Relaxed crystal structures

As2Se5 (Cc), relaxed in r2SCAN+rVV10:
{"group": "Cc", "cell": {"a": 13.226, "b": 6.998, "c": 8.956, "beta": 96.69}, "sites": [["As", "4a", 0.0304, 0.2472, 0.0286], ["As", "4a", 0, 0.2442, 0.5], ["Se", "4a", 0.9515, 0.4937, 0.1574], ["Se", "4a", 0.9554, 0.0003, 0.1706], ["Se", "4a", 0.2073, 0.2444, 0.1543], ["Se", "4a", 0.1829, 0.2186, 0.5547], ["Se", "4a", 0.2114, 0.4409, 0.365]]}

Sb2Se5 (Cc), relaxed in r2SCAN+rVV10:
{"group": "Cc", "cell": {"a": 13.307, "b": 7.584, "c": 8.933, "beta": 95.69}, "sites": [["Sb", "4a", 0.015, 0.2532, 0.015], ["Sb", "4a", 0.9714, 0.243, 0.4928], ["Se", "4a", 0.9339, 0.491, 0.1692], ["Se", "4a", 0.9393, 0.0099, 0.1793], ["Se", "4a", 0.2015, 0.2514, 0.148], ["Se", "4a", 0.1659, 0.2161, 0.5502], ["Se", "4a", 0.2024, 0.4233, 0.3653]]}

Sb2Se5 (Ama2), relaxed in r2SCAN+rVV10:
{"group": "Ama2", "cell": {"a": 13.996, "b": 14.062, "c": 4.322}, "sites": [["Sb", "8c", 0.1101, 0.2986, 0], ["Se", "8c", 0.066, 0.1582, 0.3814], ["Se", "8c", 0.114, 0.4411, 0.4016], ["Se", "4b", 0.25, 0.5165, 0.1976]]}

Sb2S5 (Ama2), relaxed in r2SCAN+rVV10:
{"group": "Ama2", "cell": {"a": 13.38, "b": 13.132, "c": 4.241}, "sites": [["Sb", "8c", 0.1102, 0.2952, 0], ["S", "8c", 0.063, 0.158, 0.3795], ["S", "8c", 0.1232, 0.4408, 0.3868], ["S", "4b", 0.25, 0.5091, 0.209]]}

Sb2Se5 (P21), relaxed in r2SCAN+rVV10:
{"group": "P2_1", "cell": {"a": 8.267, "b": 4.233, "c": 11.544, "beta": 90.98}, "sites": [["Sb", "2a", 0.8867, 0, 0.1172], ["Sb", "2a", 0.871, 0.6256, 0.385], ["Se", "2a", 0.136, 0.4008, 0.1023], ["Se", "2a", 0.1204, 0.0617, 0.3927], ["Se", "2a", 0.6418, 0.3998, 0.1037], ["Se", "2a", 0.6392, 0.0867, 0.418], ["Se", "2a", 0.4857, 0.1344, 0.2456]]}

Bi2S5 (Ama2), relaxed in r2SCAN+rVV10:
{"group": "Ama2", "cell": {"a": 13.339, "b": 13.504, "c": 4.194}, "sites": [["Bi", "8c", 0.112, 0.3026, 0], ["S", "8c", 0.0743, 0.1637, 0.4323], ["S", "8c", 0.1208, 0.4476, 0.4359], ["S", "4b", 0.25, 0.5161, 0.2822]]}

As2Se5 (Ama2), relaxed in r2SCAN+rVV10:
{"group": "Ama2", "cell": {"a": 13.907, "b": 13.418, "c": 4.39}, "sites": [["As", "8c", 0.1004, 0.2941, 0], ["Se", "8c", 0.0581, 0.1574, 0.3344], ["Se", "8c", 0.1152, 0.4334, 0.3496], ["Se", "4b", 0.25, 0.5079, 0.1233]]}

Sb2S5 (P21), relaxed in r2SCAN+rVV10:
{"group": "P2_1", "cell": {"a": 7.547, "b": 4.192, "c": 12.02, "beta": 92.78}, "sites": [["Sb", "2a", 0.9158, 0, 0.1178], ["Sb", "2a", 0.8707, 0.7595, 0.3929], ["S", "2a", 0.1575, 0.3833, 0.0784], ["S", "2a", 0.1254, 0.1625, 0.406], ["S", "2a", 0.6547, 0.369, 0.1259], ["S", "2a", 0.6227, 0.1749, 0.4012], ["S", "2a", 0.5148, 0.1193, 0.2418]]}

Sb2S5 (P21212), relaxed in r2SCAN+rVV10:
{"group": "P2_12_12", "cell": {"a": 14.555, "b": 4.575, "c": 5.917}, "sites": [["Sb", "4c", 0.216, 0.8796, 0.2487], ["S", "4c", 0.1666, 0.7376, 0.8673], ["S", "4c", 0.086, 0.2322, 0.2769], ["S", "2a", 0, 0, 0.4871]]}

Sb2S5 (P21), relaxed in r2SCAN+rVV10:
{"group": "P2_1", "cell": {"a": 5.94, "b": 14.209, "c": 4.642, "beta": 94.98}, "sites": [["Sb", "2a", 0.2062, 0.216, 0.6494], ["Sb", "2a", 0.2871, 0.7816, 0.8998], ["S", "2a", 0.8252, 0.1627, 0.4675], ["S", "2a", 0.9112, 0.8355, 1.0063], ["S", "2a", 0.234, 0.0842, 0.0093], ["S", "2a", 0.3346, 0.9133, 0.5621], ["S", "2a", 0.4907, 0.0063, 0.8563]]}

Sb2S5 (P21/c), relaxed in r2SCAN+rVV10:
{"group": "P2_1/c", "cell": {"a": 8.037, "b": 5.977, "c": 15.015, "beta": 104.07}, "sites": [["Sb", "4e", 0.0908, 0.121, 0.4085], ["Sb", "4e", 0.4188, 0.5785, 0.1178], ["S", "4e", 0.1075, 0.7411, 0.9855], ["S", "4e", 0.2113, 0.0516, 0.1853], ["S", "4e", 0.2387, 0.1141, 0.7219], ["S", "4e", 0.2964, 0.6253, 0.8068], ["S", "4e", 0.3741, 0.2451, 0.5147]]}
